Relaxed crystal structures

Ag3CrClO4 (P4/nmm), relaxed in PBE:
{"group": "P4/nmm", "origin": 2, "cell": {"a": 7.447, "c": 5.365}, "sites": [["Ag", "2c", 0.25, 0.25, 0.3916], ["Ag", "4d", 0, 0, 0], ["Cr", "2b", 0.75, 0.25, 0.5], ["Cl", "2c", 0.25, 0.25, 0.868], ["O", "8i", 0.25, 0.5695, 0.3148]]}

Tl2CrO4 (C2/m), relaxed in PBE:
{"group": "C2/m", "cell": {"a": 13.289, "b": 5.93, "c": 7.649, "beta": 113.04}, "sites": [["Tl", "4i", 0.5382, 0, 0.2581], ["Tl", "4i", 0.8365, 0, 0.2317], ["Cr", "4i", 0.1799, 0, 0.2488], ["O", "4i", 0.3102, 0, 0.3948], ["O", "4i", 0.0989, 0, 0.3665], ["O", "8j", 0.1551, 0.2305, 0.1126]]}

Tl2CrO4 (Fddd), relaxed in PBE:
{"group": "Fddd", "origin": 2, "cell": {"a": 7.266, "b": 14.453, "c": 10.75}, "sites": [["Tl", "16g", 0.125, 0.125, 0.4433], ["Cr", "8a", 0.125, 0.125, 0.125], ["O", "32h", -0.0063, 0.0601, 0.2168]]}
